Relaxed crystal structures

PbWO4 (I41/a), relaxed in r2SCANh:
{"group": "I4_1/a", "origin": 2, "cell": {"a": 5.474, "c": 12.008}, "sites": [["Pb", "4b", 0, 0.25, 0.625], ["W", "4a", 0, 0.25, 0.125], ["O", "16f", 0.2315, 0.1093, 0.0429]]}

HfWO5 (P-1), relaxed in r2SCANh:
{"group": "P-1", "cell": {"a": 7.029, "b": 4.863, "c": 5.55, "alpha": 91.1, "beta": 103.07, "gamma": 66.77}, "sites": [["W", "2i", 0.2751, 0.1294, 0.2755], ["Hf", "2i", 0.2881, 0.6348, 0.7736], ["O", "2i", 0.027, 0.0888, 0.253], ["O", "2i", 0.2111, 0.452, 0.4605], ["O", "2i", 0.226, 0.3286, 0.9891], ["O", "2i", 0.4132, 0.8796, 0.6181], ["O", "2i", 0.4119, 0.7354, 0.1367]]}

TiWO5 (P-1), relaxed in r2SCANh:
{"group": "P-1", "cell": {"a": 6.714, "b": 4.748, "c": 5.396, "alpha": 90.73, "beta": 102.55, "gamma": 68.3}, "sites": [["W", "2i", 0.2687, 0.1138, 0.2657], ["Ti", "2i", 0.298, 0.6107, 0.7602], ["O", "2i", 0.0014, 0.1059, 0.2471], ["O", "2i", 0.2186, 0.4455, 0.4784], ["O", "2i", 0.2232, 0.3345, 0.9869], ["O", "2i", 0.4079, 0.8698, 0.6237], ["O", "2i", 0.4082, 0.7313, 0.1368]]}

SnWO4 (P213), relaxed in r2SCANh:
{"group": "P2_13", "cell": {"a": 7.364}, "sites": [["Sn", "4a", 0.8362, 0.8362, 0.8362], ["W", "4a", 0.1631, 0.1631, 0.1631], ["O", "4a", 0.3003, 0.3003, 0.3003], ["O", "12b", 0.8642, 0.7738, 0.5499]]}

HfW2O8 (C2/c), relaxed in r2SCANh:
{"group": "C2/c", "cell": {"a": 9.64, "b": 11.97, "c": 4.952, "beta": 90.5}, "sites": [["Hf", "4e", 0, 0.3311, 0.25], ["W", "8f", 0.2408, 0.0877, 0.2409], ["O", "8f", 0.3609, 0.0641, 0.9267], ["O", "8f", 0.1516, 0.0399, 0.5433], ["O", "8f", 0.3757, 0.1659, 0.4088], ["O", "8f", 0.1278, 0.1943, 0.1311]]}

TiW2O8 (C2/c), relaxed in r2SCANh:
{"group": "C2/c", "cell": {"a": 9.293, "b": 11.792, "c": 4.898, "beta": 91.03}, "sites": [["Ti", "4e", 0, 0.3349, 0.25], ["W", "8f", 0.2424, 0.0921, 0.2356], ["O", "8f", 0.3686, 0.069, 0.918], ["O", "8f", 0.1521, 0.0388, 0.536], ["O", "8f", 0.3809, 0.1679, 0.4207], ["O", "8f", 0.1251, 0.1996, 0.1283]]}

Sc2WO6 (P321), relaxed in r2SCANh:
{"group": "P321", "cell": {"a": 8.718, "c": 4.765}, "sites": [["Sc", "3e", 0.6334, 0, 0], ["Sc", "3f", 0.2972, 0, 0.5], ["W", "1a", 0, 0, 0], ["W", "2d", "1/3", "2/3", 0.5009], ["O", "6g", 0.0887, 0.8796, 0.7778], ["O", "6g", 0.4562, 0.581, 0.7253], ["O", "6g", 0.2229, 0.7658, 0.276]]}

Sc2WO6 (P2/c), relaxed in r2SCANh:
{"group": "P2/c", "cell": {"a": 7.317, "b": 5.073, "c": 10.852, "beta": 104.9}, "sites": [["W", "4g", 0.278, 0.2595, 0.3864], ["Sc", "2e", 0, 0.742, 0.25], ["Sc", "2f", 0.5, 0.6883, 0.25], ["Sc", "4g", 0.2042, 0.1791, 0.0812], ["O", "4g", 0.156, 0.5513, 0.4315], ["O", "4g", 0.516, 0.3641, 0.3822], ["O", "4g", 0.2899, 0.9738, 0.2687], ["O", "4g", 0.3688, 0.148, 0.5531], ["O", "4g", 0.0539, 0.0427, 0.3941], ["O", "4g", 0.1997, 0.4622, 0.2203]]}
